Relaxed point defects in Ra2FeNbO6 (I4/mmm)

Each is one defect in a periodic cell, named by the atoms that it adds and removes. Nearby atoms may have rearranged, and its site needn't be the most stable one. Unless it was free, the lattice is the bulk crystal's, which may come from another functional.

One O vacancy (Fe12Nb12O71Ra24), relaxed in r2SCAN:
119
Lattice="0 -11.5597 0 -8.67 -2.8899 -8.3953 0 -17.3396 -16.7907" pbc="T T T"
O -7.25 -30.372 -23.154
O -7.207 -27.495 -23.12
O -7.204 -24.524 -23.102
O -7.248 -21.65 -23.132
O -5.804 -28.923 -21.147
O -5.799 -23.097 -21.115
Ra -5.768 -26.016 -20.994
Ra -5.746 -20.223 -20.962
O -4.311 -27.45 -18.88
Nb -2.885 -26.005 -18.931
O -7.264 -24.612 -18.858
O -4.285 -24.615 -18.878
O -7.264 -21.625 -18.883
O -4.281 -21.622 -18.857
Nb -2.877 -20.234 -18.909
O -7.244 -18.796 -18.883
O -4.308 -18.787 -18.86
O -7.245 -15.879 -18.86
Fe -5.789 -23.116 -18.734
Fe -5.77 -17.347 -18.731
O -2.873 -26.034 -16.805
O -5.784 -23.119 -16.791
Ra -2.892 -23.119 -16.791
Ra -5.76 -20.232 -16.776
O -2.873 -20.205 -16.777
Ra 0 -20.236 -16.78
O -5.767 -17.34 -16.791
Ra -2.89 -17.34 -16.791
Ra -5.76 -14.448 -16.805
Fe 0 -23.121 -14.852
Fe -5.77 -17.332 -14.851
O -1.42 -15.922 -14.759
Fe -5.789 -11.563 -14.847
O -1.463 -24.605 -14.725
O -7.264 -21.627 -14.723
O -4.285 -21.623 -14.703
O -1.466 -21.634 -14.707
Nb -2.885 -20.234 -14.65
O -7.245 -18.801 -14.722
O -4.311 -18.789 -14.701
O -1.422 -18.76 -14.737
O -7.244 -15.883 -14.698
O -4.308 -15.893 -14.721
Nb -2.877 -14.445 -14.672
O -7.264 -13.054 -14.698
O -4.281 -13.057 -14.725
Fe 0 -17.338 -14.399
O -2.866 -14.473 -12.752
O -2.871 -20.207 -12.72
Ra -5.768 -20.223 -12.588
Ra 0 -20.245 -12.571
Ra -2.924 -17.333 -12.566
Ra -5.746 -14.456 -12.62
Ra 0 -14.435 -12.572
Ra -2.902 -11.566 -12.598
O 0 -23.13 -12.471
O 0 -17.327 -12.513
O -5.799 -11.582 -12.466
O -5.804 -17.316 -12.434
Nb 0 -11.559 -10.57
O -4.389 -18.732 -10.461
O -1.406 -18.735 -10.488
Nb -5.793 -17.344 -10.514
O -4.362 -15.897 -10.465
O -1.426 -15.906 -10.488
O -4.359 -13.001 -10.485
O -1.425 -12.989 -10.464
Nb -5.785 -11.556 -10.536
O -7.204 -10.155 -10.479
O -4.385 -10.166 -10.483
O -1.406 -10.162 -10.463
O -7.207 -7.184 -10.461
Nb 0 -17.342 -10.432
O -7.25 -15.867 -10.427
O -7.248 -13.03 -10.449
Fe -2.881 -20.226 -10.339
Fe -2.9 -14.457 -10.335
O 0 -17.326 -8.452
Ra -2.91 -17.342 -8.381
Ra -5.78 -14.45 -8.395
O -2.903 -14.45 -8.395
Ra 0 -14.45 -8.395
O -5.797 -11.584 -8.409
Ra -2.91 -11.558 -8.41
Ra -5.778 -8.67 -8.395
O -2.886 -8.67 -8.395
Ra 0 -8.67 -8.395
O -5.797 -5.755 -8.381
O 0 -11.573 -8.338
Fe -2.9 -14.442 -6.455
Fe -2.881 -8.673 -6.452
Nb 0 -11.557 -6.359
O -1.425 -15.911 -6.326
O -4.362 -13.003 -6.326
O -1.426 -12.993 -6.303
Nb -5.793 -11.555 -6.277
O -4.389 -10.167 -6.329
O -1.406 -10.164 -6.303
O -4.385 -7.174 -6.308
O -1.406 -7.177 -6.328
Nb -5.785 -5.784 -6.255
O -4.359 -4.339 -6.306
Nb 0 -17.34 -6.22
O 0 -11.573 -4.277
O 0 -5.77 -4.319
Ra 0 -14.464 -4.219
Ra -2.924 -11.566 -4.224
Ra 0 -8.654 -4.22
Ra -2.902 -5.773 -4.192
O -2.871 -8.692 -4.071
O -2.866 -2.866 -4.039
Fe 0 -11.561 -2.391
O -1.422 -10.14 -2.054
O -1.466 -7.265 -2.084
O -1.463 -4.294 -2.066
O -1.42 -1.418 -2.032
Fe 0 -5.779 -1.939
Ra 0 -8.663 -0.011
O 0 -5.78 0
